Relaxed point defects in Zr8C4O3 (C2/m)

Each is one defect in a periodic cell, named by the atoms that it adds and removes. Nearby atoms may have rearranged, and its site needn't be the most stable one. Unless it was free, the lattice is the bulk crystal's, which may come from another functional.

One interstitial He atom (C16HeO12Zr32), relaxed in r2SCAN with the lattice free:
61
Lattice="0.0355 0.0046 9.327 -9.2812 -4.673 4.6669 -18.5604 -18.7007 9.3292" pbc="T T T"
Zr -9.266 -6.969 4.665
C -9.277 -4.689 4.679
Zr -6.979 -4.693 4.666
Zr -9.193 -4.704 6.927
Zr -11.591 -11.62 6.985
C -11.585 -9.377 6.986
Zr -9.319 -9.387 7.047
Zr -11.581 -7.133 6.986
O -9.259 -7.048 6.978
Zr -6.938 -6.94 6.984
C -6.917 -4.69 6.972
Zr -4.647 -4.694 7.045
O -4.596 -2.356 6.982
Zr -2.262 -2.262 6.985
Zr -13.962 -14.054 7.063
Zr -18.552 -16.447 9.34
Zr -16.186 -14.057 9.32
Zr -13.899 -11.785 9.319
C -16.22 -11.71 9.317
Zr -11.542 -9.383 9.31
Zr -9.273 -7.176 9.27
C -11.583 -7.045 9.322
Zr -6.818 -4.663 9.268
Zr -4.588 -2.422 9.312
He -8.493 -5.455 10.182
O -11.567 -9.369 11.643
O -9.222 -7.002 11.631
O -6.917 -4.702 11.636
O -4.588 -2.359 11.648
O -20.853 -18.726 11.668
O -18.542 -16.403 11.664
O -16.211 -14.048 11.652
O -13.895 -11.716 11.651
C -25.505 -21.062 13.982
Zr -23.177 -20.993 13.984
C -23.18 -18.725 13.988
Zr -20.896 -18.725 13.992
C -20.859 -16.386 13.99
Zr -18.527 -16.316 13.982
C -18.535 -14.066 13.98
Zr -16.239 -14.057 13.988
C -16.185 -11.725 13.97
Zr -13.876 -11.637 13.983
C -13.862 -9.362 13.972
Zr -11.587 -9.367 13.986
C -11.551 -7.028 13.982
Zr -23.115 -18.726 16.243
Zr -13.808 -9.366 16.245
Zr -25.483 -21.145 16.31
C -20.872 -18.716 16.331
Zr -20.855 -16.471 16.322
O -18.53 -16.363 16.333
Zr -16.197 -16.298 16.315
Zr -18.466 -14.064 16.253
C -16.199 -14.056 16.317
Zr -16.185 -11.833 16.334
O -13.882 -11.7 16.315
Zr -18.636 -18.646 16.457
C -25.474 -21.05 18.645
Zr -20.811 -18.716 18.659
C -20.845 -16.378 18.656

One interstitial Zn atom (C20O15ZnZr40), relaxed in r2SCAN with the lattice free:
76
Lattice="0 -9.3842 0 4.6317 4.6921 -9.342 13.9774 0 -4.6815" pbc="T T T"
Zr 14.005 -0.002 -11.754
C 11.587 -4.694 -11.665
O 16.356 -4.694 -11.664
Zr 11.616 -2.449 -11.68
O 13.936 -2.332 -11.67
Zr 16.269 -2.252 -11.684
C 16.264 -0.002 -11.688
Zr 16.269 2.248 -11.684
O 13.936 2.328 -11.67
Zr 11.616 2.445 -11.68
Zr 13.886 -4.694 -11.529
C 4.692 -4.694 -9.351
Zr 6.964 -4.694 -9.357
Zr 9.296 -2.277 -9.373
C 11.629 -2.348 -9.354
C 16.285 -2.35 -9.364
Zr 7.006 -0.002 -9.364
C 9.306 -0.002 -9.412
Zr 11.591 -0.002 -9.379
Zr 9.296 2.273 -9.373
C 11.629 2.344 -9.354
C 16.285 2.346 -9.364
Zr 11.666 -4.694 -9.329
C 13.951 -4.694 -9.296
Zr 16.251 -4.694 -9.344
Zr 4.656 -2.416 -9.348
Zr 13.961 -2.42 -9.335
C 6.972 -2.346 -9.345
C 6.972 2.342 -9.345
Zr 4.656 2.412 -9.348
Zr 13.961 2.416 -9.335
Zr 9.371 -0.002 -7.18
Zr 4.725 -4.694 -7.087
Zr 14.039 -4.694 -7.068
Zr 11.641 -7.141 -7.028
O 9.321 -7.024 -7.039
O 13.964 -7.034 -7.009
C 6.993 -4.694 -7.02
Zr 9.252 -4.694 -6.955
O 11.651 -4.694 -7.008
Zr 6.988 -2.444 -7.025
O 9.321 -2.364 -7.039
O 13.964 -2.354 -7.009
O 4.64 -2.348 -7.013
Zr 11.641 -2.247 -7.028
O 6.901 -0.002 -7.044
C 11.67 -0.002 -7.044
Zr 13.944 -0.002 -6.951
O 4.64 2.344 -7.013
Zr 6.988 2.44 -7.025
Zr 4.554 -0.002 -6.94
Zr 4.624 -7.108 -4.679
C 6.941 -7.015 -4.681
C 11.685 -7.015 -4.686
Zr 9.313 -6.906 -4.683
Zr 7.012 -4.694 -4.686
C 9.313 -4.694 -4.683
Zr 11.613 -4.694 -4.68
Zr 9.313 -2.482 -4.683
C 6.941 -2.373 -4.681
C 11.685 -2.373 -4.686
Zr 4.624 -2.28 -4.679
Zr 2.315 -0.002 -4.67
C 4.588 -0.002 -4.676
Zr 6.834 -0.002 -4.695
Zn 9.313 -0.002 -4.683
Zr 11.791 -0.002 -4.671
O 4.662 -7.034 -2.358
O 6.975 -4.694 -2.359
O 4.662 -2.354 -2.358
Zr 4.681 -0.002 -2.416
Zr 2.324 -6.954 -2.342
C 2.324 -4.694 -2.342
Zr 4.587 -4.694 -2.299
Zr 2.324 -2.434 -2.342
O 2.324 -0.002 -2.342

One interstitial Ni atom (C20NiO15Zr40), relaxed in r2SCAN with the lattice free:
76
Lattice="0 -9.374 0 4.6255 4.687 -9.3396 13.9541 0 -4.6825" pbc="T T T"
Zr 13.999 0.012 -11.772
O 16.342 -4.675 -11.684
O 13.931 -2.316 -11.691
Zr 16.257 -2.241 -11.705
C 16.256 0.012 -11.703
O 13.931 2.34 -11.691
Zr 16.257 2.265 -11.705
Zr 13.867 -4.675 -11.598
Zr 6.973 -4.675 -9.355
Zr 11.66 -4.675 -9.353
Zr 16.244 -4.675 -9.366
Zr 13.954 -2.408 -9.355
C 6.975 -2.331 -9.361
Zr 9.299 -2.255 -9.379
C 11.627 -2.331 -9.367
Zr 7.01 0.012 -9.368
C 9.304 0.012 -9.393
Zr 11.594 0.012 -9.381
Zr 9.299 2.279 -9.379
C 6.975 2.355 -9.361
C 11.627 2.356 -9.367
Zr 13.954 2.432 -9.355
C 13.949 -4.675 -9.341
Zr 4.73 -4.675 -7.101
Zr 14.029 -4.675 -7.095
O 6.912 0.012 -7.051
Zr 9.387 0.012 -7.136
C 11.672 0.012 -7.056
Zr 11.646 -7.114 -7.038
O 9.322 -7.003 -7.043
O 13.967 -7.011 -7.027
C 6.998 -4.675 -7.031
Zr 9.255 -4.675 -6.962
O 11.639 -4.675 -7.031
Zr 6.997 -2.422 -7.029
O 4.65 -2.331 -7.026
O 9.322 -2.347 -7.043
O 13.967 -2.339 -7.027
Zr 11.646 -2.236 -7.038
Zr 4.57 0.012 -6.95
Zr 13.934 0.012 -6.963
O 4.65 2.356 -7.026
Zr 6.997 2.446 -7.029
Zr 4.639 -7.089 -4.695
C 2.324 -7.018 -4.691
C 6.949 -6.995 -4.691
C 11.679 -6.995 -4.704
Zr 9.314 -6.929 -4.697
Zr 7.015 -4.675 -4.706
C 9.314 -4.675 -4.697
Zr 11.614 -4.675 -4.689
C 6.949 -2.355 -4.691
Zr 9.314 -2.421 -4.697
C 11.679 -2.355 -4.704
C 2.324 -2.332 -4.691
Zr 4.639 -2.261 -4.695
Zr 2.327 0.012 -4.696
C 4.616 0.012 -4.693
Zr 6.893 0.012 -4.696
Ni 9.314 0.012 -4.697
Zr 11.736 0.012 -4.698
Zr 6.982 -7.114 -2.356
O 4.661 -7.011 -2.368
Zr 2.337 -6.924 -2.356
C 2.337 -4.675 -2.356
O 6.99 -4.675 -2.364
Zr 2.337 -2.426 -2.356
O 4.661 -2.339 -2.368
Zr 6.982 -2.236 -2.356
O 2.337 0.012 -2.356
Zr 4.694 0.012 -2.431
C 6.957 -9.362 -2.339
Zr 4.599 -4.675 -2.3
C 0.058 -9.362 -0.019
Zr 0.035 -7.089 -0.017
Zr 0.035 -2.261 -0.017

One interstitial B atom (BC20O15Zr40), relaxed in r2SCAN with the lattice free:
76
Lattice="0 -9.3435 0 4.6251 4.6718 -9.3184 13.9479 0 -4.6744" pbc="T T T"
Zr 13.859 -4.668 -11.656
O 16.285 -4.668 -11.673
Zr 11.59 -2.417 -11.651
O 13.926 -2.34 -11.676
Zr 16.257 -2.232 -11.664
Zr 13.985 0.004 -11.75
C 16.249 0.004 -11.678
Zr 16.257 2.24 -11.664
O 13.926 2.347 -11.676
Zr 11.59 2.424 -11.651
C 16.261 -2.333 -9.358
C 16.261 2.34 -9.358
Zr 6.944 -4.668 -9.344
Zr 11.652 -4.668 -9.334
C 13.934 -4.668 -9.334
Zr 16.224 -4.668 -9.341
Zr 13.936 -2.399 -9.344
C 6.957 -2.331 -9.325
Zr 9.282 -2.265 -9.34
C 11.609 -2.332 -9.342
Zr 6.994 0.004 -9.342
C 9.284 0.004 -9.35
Zr 11.566 0.004 -9.349
C 6.957 2.339 -9.325
Zr 9.282 2.272 -9.34
C 11.609 2.34 -9.342
Zr 13.936 2.407 -9.344
Zr 4.704 -4.668 -7.086
Zr 14.016 -4.668 -7.078
Zr 11.627 -7.088 -7.033
O 13.939 -6.993 -7.01
C 6.969 -4.668 -7.006
O 11.633 -4.668 -7.002
Zr 6.96 -2.432 -7.019
O 4.635 -2.332 -7.005
O 9.291 -2.324 -7.007
O 13.939 -2.343 -7.01
Zr 11.627 -2.248 -7.033
O 6.932 0.004 -7.01
Zr 9.359 0.004 -7.028
C 11.636 0.004 -7.023
Zr 13.903 0.004 -6.951
O 4.635 2.34 -7.005
O 9.291 2.332 -7.007
Zr 6.96 2.439 -7.019
Zr 9.232 -4.668 -6.934
Zr 4.566 0.004 -6.924
Zr 4.632 -7.073 -4.671
C 6.941 -6.982 -4.676
Zr 9.296 -6.998 -4.683
C 11.652 -6.982 -4.689
Zr 7.023 -4.668 -4.68
C 9.296 -4.668 -4.683
Zr 11.57 -4.668 -4.685
C 6.941 -2.355 -4.676
C 11.652 -2.355 -4.689
Zr 4.632 -2.264 -4.671
Zr 9.296 -2.338 -4.683
Zr 2.326 0.004 -4.665
C 4.61 0.004 -4.668
Zr 6.951 0.004 -4.67
B 9.296 0.004 -4.683
Zr 11.642 0.004 -4.695
O 4.654 -6.993 -2.356
O 6.96 -4.668 -2.363
O 4.654 -2.343 -2.356
Zr 4.69 0.004 -2.414
Zr 2.322 -6.917 -2.345
C 2.322 -4.668 -2.345
Zr 4.577 -4.668 -2.287
Zr 2.322 -2.42 -2.345
O 2.322 0.004 -2.345
C 6.957 0.004 -2.342
Zr 0.013 -7.073 -0.019
Zr 0.013 -2.264 -0.019
C 0.035 0.004 -0.023

One interstitial Al atom (AlC20O15Zr40), relaxed in r2SCAN with the lattice free:
76
Lattice="0 -9.3884 0 4.6492 4.6942 -9.3721 13.995 0 -4.714" pbc="T T T"
Zr 14.039 -0.013 -11.79
O 16.341 -4.707 -11.726
Zr 11.688 -2.444 -11.683
O 14.011 -2.375 -11.711
Zr 16.311 -2.271 -11.702
O 11.682 -0.013 -11.692
C 16.291 -0.013 -11.714
Zr 16.311 2.245 -11.702
O 14.011 2.349 -11.711
Zr 11.688 2.417 -11.683
C 11.66 -4.707 -11.621
Zr 13.957 -4.707 -11.604
Zr 7.034 -0.013 -9.496
C 14.03 -4.707 -9.376
Zr 16.312 -4.707 -9.394
C 7.034 -2.394 -9.401
Zr 14.029 -2.435 -9.366
C 9.415 -0.013 -9.401
Zr 11.7 -0.013 -9.373
C 7.034 2.367 -9.401
Zr 14.029 2.409 -9.366
C 4.701 -4.707 -9.331
Zr 6.975 -4.707 -9.345
Zr 11.75 -4.707 -9.338
Zr 4.692 -2.419 -9.314
C 11.691 -2.366 -9.35
Zr 9.367 -2.268 -9.339
Zr 9.367 2.242 -9.339
C 11.691 2.339 -9.35
Zr 4.692 2.393 -9.314
Zr 4.747 -4.707 -7.081
Zr 14.129 -4.707 -7.123
Zr 9.58 -0.013 -7.115
Zr 11.733 -7.156 -7.017
O 9.436 -6.992 -7.033
O 14.036 -7.003 -6.978
C 7.034 -4.707 -7.011
O 11.734 -4.707 -6.984
Zr 7.03 -2.521 -7.003
O 4.631 -2.399 -7.003
O 9.436 -2.422 -7.033
O 14.036 -2.412 -6.978
Zr 11.733 -2.259 -7.017
Al 7.07 -0.013 -6.97
C 11.792 -0.013 -7.029
O 4.631 2.373 -7.003
Zr 7.03 2.495 -7.003
Zr 9.317 -4.707 -6.935
Zr 4.525 -0.013 -6.932
Zr 14.019 -0.013 -6.938
O 13.969 -4.707 -4.826
C 2.37 -7.05 -4.659
Zr 4.692 -7.143 -4.683
C 11.701 -7.052 -4.674
Zr 9.356 -6.998 -4.693
Zr 7.069 -4.707 -4.665
C 9.354 -4.707 -4.678
C 2.37 -2.364 -4.659
Zr 9.356 -2.417 -4.693
C 11.701 -2.363 -4.674
Zr 4.692 -2.272 -4.683
Zr 2.37 -0.013 -4.663
Zr 11.77 -0.013 -4.687
C 7.013 -7.013 -4.612
Zr 11.65 -4.707 -4.644
C 7.013 -2.402 -4.612
C 4.65 -0.013 -4.607
Zr 6.978 -0.013 -4.482
C 2.391 -4.707 -2.37
Zr 4.732 -0.013 -2.371
O 4.702 -7.055 -2.321
Zr 2.376 -6.977 -2.342
Zr 4.665 -4.707 -2.257
Zr 2.376 -2.438 -2.342
O 4.702 -2.36 -2.321
O 2.385 -0.013 -2.317

One interstitial Cl atom (C20ClO15Zr40), relaxed in r2SCAN with the lattice free:
76
Lattice="0 -9.3771 0 4.6354 4.6885 -9.355 13.9686 0 -4.6979" pbc="T T T"
Zr 14.018 -0.013 -11.752
O 16.298 -4.702 -11.713
Zr 11.662 -2.443 -11.655
O 13.986 -2.364 -11.676
Zr 16.297 -2.277 -11.66
O 11.651 -0.013 -11.677
C 16.238 -0.013 -11.676
O 13.986 2.337 -11.676
Zr 16.297 2.25 -11.66
Zr 11.662 2.416 -11.655
C 11.652 -4.702 -11.61
Zr 13.932 -4.702 -11.577
Zr 7.053 -0.013 -9.527
C 9.364 -0.013 -9.365
Zr 11.648 -0.013 -9.356
C 4.682 -4.702 -9.329
Zr 6.954 -4.702 -9.337
Zr 11.705 -4.702 -9.331
C 13.999 -4.702 -9.35
Zr 4.675 -2.43 -9.317
C 7.014 -2.357 -9.35
C 11.671 -2.36 -9.327
Zr 13.998 -2.429 -9.332
Zr 9.347 -2.275 -9.332
O 4.666 -0.013 -9.35
Zr 9.347 2.248 -9.332
C 7.014 2.331 -9.35
C 11.671 2.333 -9.327
Zr 4.675 2.403 -9.317
Zr 13.998 2.402 -9.332
Zr 4.729 -4.702 -7.068
Zr 14.091 -4.702 -7.098
Zr 9.534 -0.013 -7.09
Zr 11.678 -7.146 -7.009
O 9.357 -7.038 -6.998
O 13.991 -6.998 -6.961
C 7.018 -4.702 -6.994
O 11.728 -4.702 -6.95
Zr 7.029 -2.562 -6.984
O 9.357 -2.365 -6.998
O 13.991 -2.405 -6.961
O 4.683 -2.331 -7.016
Zr 11.678 -2.258 -7.009
Cl 6.989 -0.013 -7.01
C 11.743 -0.013 -7.009
O 4.683 2.304 -7.016
Zr 7.029 2.536 -6.984
Zr 9.304 -4.702 -6.908
Zr 4.452 -0.013 -6.895
Zr 13.972 -0.013 -6.933
Zr 4.683 -7.122 -4.666
C 2.357 -7.047 -4.656
Zr 9.349 -6.971 -4.66
C 11.682 -7.044 -4.656
Zr 2.326 -4.702 -4.654
C 2.357 -2.356 -4.656
Zr 9.349 -2.432 -4.66
C 11.682 -2.359 -4.656
Zr 4.683 -2.281 -4.666
Zr 11.745 -0.013 -4.671
C 7.015 -7.048 -4.644
Zr 7.062 -4.702 -4.639
C 9.339 -4.702 -4.649
Zr 11.632 -4.702 -4.631
C 7.015 -2.355 -4.644
Zr 2.362 -0.013 -4.633
C 4.668 -0.013 -4.623
Zr 6.982 -0.013 -4.489
C 2.38 -4.702 -2.374
Zr 4.742 -0.013 -2.379
O 4.693 -7.053 -2.317
Zr 2.37 -6.975 -2.349
Zr 4.661 -4.702 -2.266
Zr 2.37 -2.429 -2.349
O 4.693 -2.35 -2.317
O 2.404 -0.013 -2.291

One interstitial N atom (C20NO15Zr40), relaxed in r2SCAN with the lattice free:
76
Lattice="0.0038 9.3359 -0.0012 -4.62 4.6649 9.3083 13.93 0.0062 -4.6738" pbc="T T T"
Zr 9.336 4.71 -2.455
O 9.283 2.375 -2.394
Zr 11.596 2.457 -2.376
C 11.605 4.71 -2.394
O 9.294 7.05 -2.381
Zr 11.605 6.964 -2.373
O 11.593 9.378 -2.402
Zr 9.225 9.377 -2.311
C 2.315 2.374 -0.058
Zr 4.643 2.448 -0.051
C 6.958 2.37 -0.062
C 11.624 2.372 -0.073
Zr 2.358 4.706 -0.082
C 4.65 4.707 -0.059
Zr 6.921 4.708 -0.062
Zr 4.649 6.965 -0.055
C 6.971 7.043 -0.053
C 11.616 7.045 -0.064
Zr 7.01 9.375 -0.064
C 9.295 9.378 -0.069
Zr 11.581 9.377 -0.063
Zr 9.292 2.309 -0.013
C 2.33 7.04 -0.049
Zr 9.293 7.108 -0.043
Zr 2.269 9.374 -0.045
O 0.009 2.406 2.247
O 2.269 4.703 2.24
Zr 4.701 4.705 2.193
Zr 0.062 9.369 2.206
Zr 9.379 9.43 2.196
Zr 2.334 2.271 2.282
O 4.644 2.366 2.27
C 6.97 4.705 2.271
Zr 9.243 4.669 2.341
Zr 6.964 6.942 2.262
O 0.019 6.995 2.258
O 4.653 7.042 2.263
Zr 2.339 7.136 2.284
O 9.283 7.086 2.299
C 2.329 9.372 2.273
O 7.015 9.367 2.299
N 9.295 11.696 2.279
Zr 7.015 11.8 2.262
Zr -0.085 4.705 2.36
Zr 4.594 9.375 2.351
Zr 9.306 11.776 4.538
Zr -2.276 4.705 4.604
C 0.009 4.704 4.616
Zr 2.298 4.704 4.603
Zr 7.03 4.707 4.593
C 9.303 4.707 4.589
Zr 0.012 6.969 4.605
C 2.334 7.037 4.597
C 6.98 7.042 4.604
Zr 9.302 6.967 4.583
Zr 4.654 7.115 4.59
Zr 2.376 9.374 4.605
C 4.651 9.375 4.603
Zr 6.946 9.374 4.628
O 9.307 9.373 4.593
Zr 4.656 11.635 4.591
C 2.337 11.708 4.597
C 6.975 11.71 4.609
Zr 0.016 11.773 4.601
O -2.286 4.705 6.949
Zr 0.08 4.703 6.85
C 2.342 4.705 6.926
Zr 2.343 6.949 6.923
O 0.014 7.032 6.934
Zr -2.303 7.118 6.918
C -2.306 9.374 6.939
O 2.344 9.373 6.927
Zr -2.346 11.636 6.916
O 0.026 11.714 6.93
Zr 2.348 11.798 6.926
Zr -0.03 9.372 7

One interstitial F atom (C20FO15Zr40), relaxed in r2SCAN with the lattice free:
76
Lattice="0 -9.3538 0 4.6162 4.6769 -9.3188 13.9275 0 -4.6714" pbc="T T T"
Zr 13.992 -0.013 -11.816
Zr 11.588 -2.447 -11.652
Zr 16.243 -2.264 -11.668
Zr 16.243 2.238 -11.668
Zr 11.587 2.42 -11.652
Zr 13.858 -4.69 -11.6
O 16.255 -4.69 -11.637
O 13.903 -2.309 -11.617
O 11.655 -0.013 -11.606
C 16.235 -0.013 -11.647
O 13.903 2.283 -11.617
C 11.585 4.664 -11.648
C 4.621 -4.69 -9.282
Zr 6.918 -4.69 -9.301
Zr 11.626 -4.69 -9.329
C 13.923 -4.69 -9.323
Zr 16.22 -4.69 -9.317
Zr 13.923 -2.513 -9.323
Zr 4.626 -2.416 -9.315
C 6.95 -2.358 -9.317
Zr 9.264 -2.283 -9.321
C 11.609 -2.339 -9.316
Zr 6.99 -0.013 -9.315
C 9.249 -0.013 -9.311
Zr 11.476 -0.013 -9.293
F 13.923 -0.013 -9.323
C 6.95 2.332 -9.317
Zr 9.264 2.257 -9.321
C 11.609 2.312 -9.316
Zr 4.626 2.39 -9.315
Zr 13.923 2.487 -9.323
Zr 4.688 -4.69 -7.062
Zr 9.329 -0.013 -7.056
Zr 11.602 -7.116 -6.978
O 13.943 -7.071 -7.029
C 6.959 -4.69 -6.987
O 11.591 -4.69 -7.009
Zr 13.988 -4.69 -7.047
O 4.637 -2.351 -6.987
Zr 6.959 -2.444 -6.987
O 9.281 -2.351 -6.988
Zr 11.602 -2.264 -6.978
O 13.943 -2.309 -7.029
O 6.959 -0.013 -6.987
C 11.61 -0.013 -6.999
O 4.637 2.325 -6.987
O 9.281 2.325 -6.988
Zr 6.959 2.417 -6.987
Zr 9.23 -4.69 -6.912
Zr 4.589 -0.013 -6.919
Zr 13.854 -0.013 -6.831
Zr 4.654 -7.097 -4.654
C 6.968 -7.022 -4.658
Zr 9.292 -6.964 -4.66
C 11.615 -7.029 -4.664
Zr 7 -4.69 -4.674
C 9.297 -4.69 -4.693
Zr 11.596 -4.69 -4.669
C 6.968 -2.358 -4.658
Zr 9.292 -2.416 -4.66
C 11.615 -2.352 -4.664
C 2.309 -2.339 -4.659
Zr 4.654 -2.283 -4.654
Zr 2.442 -0.013 -4.682
C 4.669 -0.013 -4.664
Zr 6.928 -0.013 -4.66
Zr 11.633 -0.013 -4.658
C 2.309 2.312 -4.659
O 2.263 -0.013 -2.369
Zr 4.706 -0.013 -2.403
O 4.651 -7.029 -2.328
Zr 2.331 -6.934 -2.323
C 2.333 -4.69 -2.327
Zr 4.596 -4.69 -2.253
Zr 2.331 -2.447 -2.323
O 4.651 -2.352 -2.328

One interstitial H atom (C20HO15Zr40), relaxed in r2SCAN with the lattice free:
76
Lattice="0 -9.3434 0 4.5949 4.6716 -9.3075 13.8882 -0.0001 -4.6535" pbc="T T T"
Zr 13.93 0.02 -11.69
C 11.566 -4.651 -11.631
Zr 13.826 -4.652 -11.556
O 16.198 -4.652 -11.636
Zr 11.564 -2.408 -11.635
O 13.887 -2.326 -11.636
Zr 16.201 -2.225 -11.632
C 16.201 0.02 -11.631
Zr 16.202 2.266 -11.632
Zr 11.564 2.448 -11.635
O 13.887 2.367 -11.636
C 4.621 -4.651 -9.306
Zr 6.908 -4.651 -9.298
Zr 11.606 -4.651 -9.309
C 13.892 -4.651 -9.305
Zr 16.179 -4.651 -9.3
Zr 4.623 -2.387 -9.306
Zr 13.892 -2.381 -9.305
C 6.94 -2.315 -9.308
C 11.572 -2.318 -9.305
Zr 9.258 -2.244 -9.302
Zr 6.964 0.02 -9.309
C 9.256 0.02 -9.307
Zr 11.551 0.02 -9.306
H 13.895 0.021 -9.305
Zr 9.258 2.285 -9.302
Zr 4.623 2.428 -9.306
C 6.94 2.356 -9.308
C 11.572 2.358 -9.306
Zr 13.892 2.422 -9.305
Zr 4.687 -4.651 -7.05
Zr 13.959 -4.652 -7.053
Zr 9.321 0.02 -7.056
Zr 11.583 -7.078 -6.977
O 9.27 -6.986 -6.976
O 13.898 -6.977 -6.974
C 6.948 -4.651 -6.978
O 11.586 -4.651 -6.974
Zr 6.948 -2.405 -6.978
O 4.626 -2.317 -6.98
O 9.27 -2.317 -6.976
O 13.898 -2.326 -6.973
Zr 11.584 -2.225 -6.977
O 6.948 0.02 -6.978
C 11.584 0.02 -6.978
O 4.626 2.357 -6.98
Zr 6.948 2.446 -6.978
Zr 9.21 -4.652 -6.906
Zr 4.575 0.02 -6.9
Zr 13.854 0.02 -6.919
Zr 4.639 -7.059 -4.654
C 2.324 -6.985 -4.651
C 11.595 -6.987 -4.651
Zr 9.274 -6.915 -4.65
Zr 6.988 -4.651 -4.658
Zr 9.274 -2.387 -4.65
C 2.324 -2.318 -4.651
C 11.595 -2.316 -4.651
Zr 4.639 -2.244 -4.654
Zr 2.346 0.02 -4.651
Zr 11.632 0.02 -4.66
C 6.957 -6.988 -4.648
C 9.276 -4.651 -4.65
Zr 11.558 -4.651 -4.642
C 6.957 -2.315 -4.648
C 4.641 0.02 -4.649
Zr 6.933 0.02 -4.648
Zr 4.707 0.02 -2.399
O 4.651 -6.987 -2.324
Zr 2.332 -6.895 -2.321
C 2.33 -4.651 -2.325
O 6.953 -4.651 -2.331
Zr 2.332 -2.408 -2.321
O 4.651 -2.316 -2.325
O 2.348 0.021 -2.318
Zr 4.594 -4.651 -2.25
